Relaxed crystal structures

La2NiRuO6 (P21/c), relaxed in r2SCAN+U:
{"group": "P2_1/c", "cell": {"a": 5.593, "b": 5.588, "c": 9.653, "beta": 125.23}, "sites": [["La", "4e", 0.2595, 0.0514, 0.7511], ["Ni", "2a", 0, 0, 0], ["Ru", "2d", 0.5, 0, 0.5], ["O", "4e", 0.1688, 0.0085, 0.2534], ["O", "4e", 0.2498, 0.6993, 0.0412], ["O", "4e", 0.3441, 0.2113, 0.0482]]}

LaNiTeO6 (C2), relaxed in r2SCAN:
{"group": "C2", "cell": {"a": 5.201, "b": 8.662, "c": 5.251, "beta": 91.56}, "sites": [["La", "2a", 0, 0, 0], ["Ni", "2b", 0, 0.6731, 0.5], ["Te", "2b", 0, 0.3369, 0.5], ["O", "4c", 0.1259, 0.5104, 0.7029], ["O", "4c", 0.1748, 0.1974, 0.7231], ["O", "4c", 0.188, 0.8228, 0.6943]]}

LaNiTeO6 (P312), relaxed in r2SCAN:
{"group": "P312", "cell": {"a": 5.101, "c": 5.249}, "sites": [["La", "1a", 0, 0, 0], ["Ni", "1d", "1/3", "2/3", 0.5], ["Te", "1f", "2/3", "1/3", 0.5], ["O", "6l", 0.3748, 0.0038, 0.2932]]}
